Relaxed point defects in YP5 (P21/m)

Each is one defect in a periodic cell, named by the atoms that it adds and removes. Nearby atoms may have rearranged, and its site needn't be the most stable one. Unless it was free, the lattice is the bulk crystal's, which may come from another functional.

Y in place of one P atom (P39Y9, charge +6), loosely relaxed in r2SCAN:
48
Lattice="-8.7857 0 -5.2683 2.3052 0 -10.4817 1.1526 -9.4188 -5.2409" pbc="T T T"
P -3.049 -8.623 -17.884
P -4.93 -7.18 -16.353
P 0.008 -6.999 -16.228
P -3.386 -5.636 -16.161
P 1.546 -8.524 -15.929
P -3.37 -8.623 -15.751
P -4.609 -3.923 -15.657
P -3.044 -2.515 -15.109
Y -6.877 -7.241 -13.862
Y 2.989 -7.062 -13.884
P -5.527 -4.75 -13.892
Y -1.868 -6.963 -13.838
P -0.431 -4.422 -13.548
P -4.974 -1.036 -13.239
P 1.241 -8.904 -12.676
P 1.476 -4.959 -12.569
P -3.768 -4.9 -12.542
P -3.594 -9.051 -12.382
Y -2.171 -2.465 -12.313
Y -6.013 -3.31 -11.662
P -1.07 -6.979 -11.025
P -6.158 -7.131 -10.944
P 0.432 -8.521 -10.707
P 0.598 -5.577 -10.681
P -4.544 -5.675 -10.646
P -4.554 -8.575 -10.512
P -0.725 -3.884 -10.267
P -0.915 -0.797 -10.291
P 0.737 -2.263 -10.03
P -5.7 -1.013 -10.024
P -4.047 -2.461 -9.723
P -5.445 -4.13 -9.111
Y -2.817 -7.081 -8.65
P -1.8 -0.194 -8.389
P -1.591 -4.414 -8.344
P -6.555 -0.409 -8.155
Y -0.198 -2.2 -7.472
P -4.453 -5.065 -7.368
P 0.09 -9.124 -7.323
P 0.29 -5.055 -7.282
Y -3.619 -2.29 -6.922
P -0.7 -5.532 -5.414
P -1.92 -3.784 -4.96
P -1.947 -0.86 -4.993
P -6.89 -0.989 -4.902
P -0.306 -2.318 -4.6
P -2.902 -0.345 -3.119
Y 0.271 -2.264 -1.771

Y in place of one P atom (P39Y9, charge -2), loosely relaxed in r2SCAN:
48
Lattice="-8.7857 0 -5.2683 2.3052 0 -10.4817 1.1526 -9.4188 -5.2409" pbc="T T T"
P -2.407 -9.177 -17.891
P -0.024 -7.058 -16.301
Y -5.456 -7.134 -16.226
P 1.535 -8.584 -15.98
P -3.226 -5.525 -15.959
P -3.161 -8.632 -15.936
P -4.537 -3.86 -15.554
Y 3.012 -7.067 -14.213
Y -1.858 -7.057 -13.895
P -5.487 -4.581 -13.742
P -5.514 -0.182 -13.654
P -0.492 -4.445 -13.54
P -3.59 -9.13 -12.654
P -3.594 -4.994 -12.658
P 1.47 -9.102 -12.554
P 1.475 -5.018 -12.543
Y -7.217 -2.322 -12.358
Y -2.272 -2.36 -12.334
P -6.028 -7.069 -11.097
P -1.035 -7.058 -10.933
P -4.472 -8.561 -10.773
P -4.473 -5.567 -10.778
P 0.552 -8.547 -10.647
P 0.559 -5.571 -10.643
P -5.786 -3.878 -10.284
P -0.811 -3.837 -10.288
P -5.661 -0.85 -10.307
P -0.873 -0.889 -10.2
P -4.177 -2.444 -9.897
P 0.764 -2.348 -9.915
Y -3.077 -7.06 -8.693
P -6.629 -0.118 -8.511
Y 1.458 -7.058 -8.406
P -6.667 -4.517 -8.424
P -1.762 -4.398 -8.439
P -1.655 -0.268 -8.299
P -4.725 -4.953 -7.405
P 0.098 -9.246 -7.337
P 0.1 -4.868 -7.336
Y -8.368 -2.377 -7.118
Y -3.43 -2.357 -7.088
P -0.763 -5.536 -5.498
P -2.023 -3.817 -4.958
P -1.964 -0.868 -5.049
P -6.937 -0.835 -5.036
P -5.341 -2.285 -4.658
P -0.385 -2.35 -4.676
P -2.912 -0.307 -3.198

Y in place of one P atom (P39Y9, charge -4), loosely relaxed in r2SCAN:
48
Lattice="-8.7857 0 -5.2683 2.3052 0 -10.4817 1.1526 -9.4188 -5.2409" pbc="T T T"
Y -5.689 -7.011 -19.127
P -2.506 -9.11 -17.825
P -0.011 -7.042 -16.269
P -4.957 -7.074 -16.226
P -3.358 -5.605 -15.956
P -3.402 -8.603 -15.917
P 1.583 -8.515 -15.941
P -4.717 -3.838 -15.488
P -3.123 -2.345 -15.187
Y -6.854 -7.087 -13.84
Y -2.062 -7.026 -13.754
P -0.601 -4.434 -13.575
P -5.814 -4.312 -13.649
P -5.553 -0.232 -13.618
P -3.656 -4.786 -12.891
P -3.707 -9.157 -12.58
P 1.354 -9.085 -12.615
P 1.297 -4.938 -12.559
Y -2.286 -2.292 -12.305
P -3.175 -5.957 -11.214
P -6.311 -7.143 -11.038
P -1.004 -7.121 -10.941
P -4.614 -8.466 -10.739
Y -5.444 -4.469 -10.727
P 0.627 -8.607 -10.649
P 0.49 -5.541 -10.649
P -5.736 -1.044 -10.274
P -0.903 -0.787 -10.261
P -0.845 -3.832 -10.206
P 0.708 -2.271 -9.955
P -3.959 -2.279 -9.901
Y -3.12 -7.036 -8.67
P -6.829 -4.382 -8.386
P -6.699 -0.376 -8.426
P -1.65 -4.405 -8.282
P -1.74 -0.211 -8.344
P -4.942 -4.945 -7.452
P 0.156 -9.124 -7.347
P 0.261 -4.947 -7.244
Y 1.364 -2.203 -7.207
Y -3.471 -2.341 -7.093
P -0.742 -5.568 -5.425
P -2.029 -3.838 -4.98
P -6.999 -0.851 -5.024
P -1.964 -0.821 -5.005
P -0.435 -2.356 -4.68
P -2.886 -0.237 -3.134
Y 0.382 -2.366 -1.796

Y in place of one P atom (P39Y9, charge +3, atomic moments summing to 0.5 μB), loosely relaxed in r2SCAN:
48
Lattice="-8.7857 0 -5.2683 2.3052 0 -10.4817 1.1526 -9.4188 -5.2409" pbc="T T T"
Y -5.683 -7.258 -19.192
P -2.424 -9.207 -17.899
P -4.894 -7.147 -16.354
P 0.001 -7.019 -16.263
P -3.355 -5.619 -16.098
P -3.275 -8.606 -16.024
P 1.517 -8.563 -15.953
P -4.607 -3.915 -15.565
Y -1.907 -7.072 -13.918
Y -6.818 -7.012 -13.942
P -5.494 -4.437 -13.683
P -5.444 -0.404 -13.687
P -0.391 -4.411 -13.582
P -3.595 -9.245 -12.641
P 1.388 -9.231 -12.629
P -3.661 -5.054 -12.629
P 1.488 -5.086 -12.606
Y 1.193 -2.24 -12.458
Y -7.131 -2.395 -12.324
Y -2.494 -2.437 -12.315
P -6.083 -7.161 -11.079
P -1.047 -7.096 -11.099
P -4.485 -8.634 -10.765
P 0.568 -8.544 -10.752
P -4.558 -5.619 -10.737
P 0.505 -5.583 -10.724
P -0.844 -3.892 -10.25
P -5.768 -0.84 -10.299
P -5.872 -3.959 -10.234
P -0.905 -0.891 -10.245
P -4.349 -2.441 -9.799
P 0.639 -2.364 -9.74
Y -3.022 -7.121 -8.696
P -6.648 -0.182 -8.457
P -1.678 -4.551 -8.379
P -1.703 -0.202 -8.367
Y -6.521 -2.882 -7.675
P -4.751 -5.056 -7.479
P 0.111 -8.923 -7.399
P 0.236 -4.988 -7.357
Y -3.1 -2.383 -7.085
P -0.61 -5.631 -5.482
P -6.924 -0.944 -5.136
P -1.794 -3.861 -4.982
P -1.784 -0.886 -4.992
P -5.321 -2.424 -4.864
P -0.183 -2.388 -4.644
P -2.833 -0.328 -3.183

Y in place of one P atom (P39Y9, charge -1, atomic moments summing to 0.7 μB), loosely relaxed in r2SCAN:
48
Lattice="-8.7857 0 -5.2683 2.3052 0 -10.4817 1.1526 -9.4188 -5.2409" pbc="T T T"
P -2.407 -9.182 -17.891
Y -5.46 -7.123 -16.158
P 1.559 -8.596 -16
P -3.216 -5.517 -15.962
P -3.161 -8.635 -15.947
P -4.53 -3.859 -15.549
Y 3.03 -7.063 -14.199
Y -1.853 -7.057 -13.913
P -5.486 -4.59 -13.742
P -5.511 -0.188 -13.655
P -0.475 -4.466 -13.536
P -3.593 -9.122 -12.663
P -3.598 -5.003 -12.665
P 1.487 -9.09 -12.535
P 1.487 -5.036 -12.531
Y -7.192 -2.317 -12.35
Y -2.267 -2.375 -12.332
P -6.034 -7.066 -11.09
P -1.07 -7.059 -10.968
P -4.479 -8.564 -10.782
P -4.48 -5.564 -10.784
P 0.506 -8.543 -10.662
P 0.51 -5.577 -10.659
P -5.79 -3.88 -10.281
P -0.803 -3.83 -10.279
P -5.659 -0.851 -10.306
P -0.863 -0.881 -10.192
P -4.189 -2.437 -9.899
P 0.767 -2.343 -9.907
Y -3.099 -7.061 -8.694
P -6.629 -0.112 -8.511
Y 1.426 -7.058 -8.366
P -6.665 -4.516 -8.42
P -1.777 -4.4 -8.448
P -1.634 -0.24 -8.296
P -4.723 -4.949 -7.402
P 0.084 -9.304 -7.349
P 0.085 -4.815 -7.347
Y -8.348 -2.387 -7.108
Y -3.423 -2.34 -7.087
P -2.294 -7.06 -5.855
P -0.742 -5.526 -5.519
P -1.953 -0.874 -5.041
P -6.94 -0.832 -5.036
P -2.011 -3.823 -4.95
P -0.381 -2.357 -4.667
P -5.349 -2.288 -4.661
P -2.929 -0.306 -3.21

Y in place of one P atom (P39Y9, charge -3, atomic moments summing to 0.5 μB), loosely relaxed in r2SCAN:
48
Lattice="-8.7857 0 -5.2683 2.3052 0 -10.4817 1.1526 -9.4188 -5.2409" pbc="T T T"
Y -5.688 -7.002 -19.131
P -2.51 -9.103 -17.823
P -0.015 -7.053 -16.265
P -4.959 -7.061 -16.233
P -3.363 -5.587 -15.959
P -3.416 -8.602 -15.922
P 1.589 -8.517 -15.938
P -4.688 -3.832 -15.5
P -3.118 -2.324 -15.179
Y -6.853 -7.1 -13.839
Y -2.025 -7.039 -13.774
P -5.754 -4.37 -13.654
P -0.597 -4.44 -13.575
P -5.54 -0.235 -13.62
P -3.627 -4.773 -12.902
P -3.704 -9.145 -12.579
P 1.331 -9.058 -12.616
P 1.294 -4.957 -12.557
Y -2.279 -2.283 -12.303
P -3.201 -5.894 -11.178
P -6.315 -7.123 -11.046
P -1.043 -7.134 -10.968
P -4.614 -8.443 -10.744
P 0.452 -5.557 -10.661
Y -5.475 -4.43 -10.715
P 0.609 -8.616 -10.647
P -5.741 -1.031 -10.265
P -0.862 -0.807 -10.251
P -0.866 -3.848 -10.209
P 0.721 -2.322 -9.979
P -3.96 -2.257 -9.906
Y -3.113 -7.051 -8.665
P -6.826 -4.378 -8.374
P -6.698 -0.363 -8.418
P -1.652 -4.413 -8.274
P -1.733 -0.24 -8.348
P -4.934 -4.931 -7.447
P 0.164 -9.128 -7.339
P 0.253 -4.969 -7.241
Y 1.345 -2.2 -7.204
Y -3.486 -2.343 -7.091
P -0.746 -5.577 -5.42
P -2.027 -3.85 -4.981
P -6.997 -0.826 -5.032
P -1.969 -0.831 -4.995
P -0.441 -2.366 -4.674
P -2.875 -0.237 -3.124
Y 0.378 -2.371 -1.807

P in place of one Y atom (P41Y7, charge +2), loosely relaxed in r2SCAN:
48
Lattice="-8.7857 0 -5.2683 2.3052 0 -10.4817 1.1526 -9.4188 -5.2409" pbc="T T T"
Y -5.69 -7.125 -19.17
P -2.415 -9.136 -17.852
P -4.861 -7.079 -16.348
P -3.325 -8.624 -15.985
P 1.423 -8.511 -16.022
P -3.313 -5.604 -15.934
P -4.575 -3.866 -15.508
Y -6.729 -7.035 -13.963
Y -1.985 -7.089 -13.855
P -5.471 -4.455 -13.643
P -0.543 -4.443 -13.622
P -5.452 -0.31 -13.6
P 1.391 -9.228 -12.634
P -3.758 -9.145 -12.644
P -3.635 -5.021 -12.56
P 1.339 -4.979 -12.601
Y -7.192 -2.389 -12.361
Y -2.427 -2.417 -12.298
P -1.056 -7.125 -11.082
P -6.074 -7.094 -11.037
P 0.563 -8.521 -10.764
P -4.492 -8.585 -10.7
P -4.525 -5.581 -10.679
P 0.456 -5.615 -10.733
P -5.811 -3.881 -10.25
P -0.884 -3.934 -10.268
P -5.839 -0.877 -10.283
P -0.934 -0.891 -10.275
P -4.271 -2.37 -9.902
P 0.641 -2.386 -9.896
P -6.594 -4.578 -8.36
P -6.767 -0.35 -8.412
P -1.7 -0.208 -8.383
P -1.688 -4.417 -8.259
P -3.104 -6.316 -8.037
P -0.104 -8.715 -7.543
P 0.199 -5.06 -7.347
P -4.697 -4.829 -7.275
Y -8.361 -2.448 -7.081
Y -3.427 -2.23 -7.065
P -2.379 -6.891 -5.823
P -0.683 -5.545 -5.449
P -1.783 -0.888 -5.067
P -1.953 -3.816 -4.995
P -6.955 -0.865 -5.04
P -0.278 -2.425 -4.677
P -5.343 -2.331 -4.727
P -2.468 -0.8 -3.016
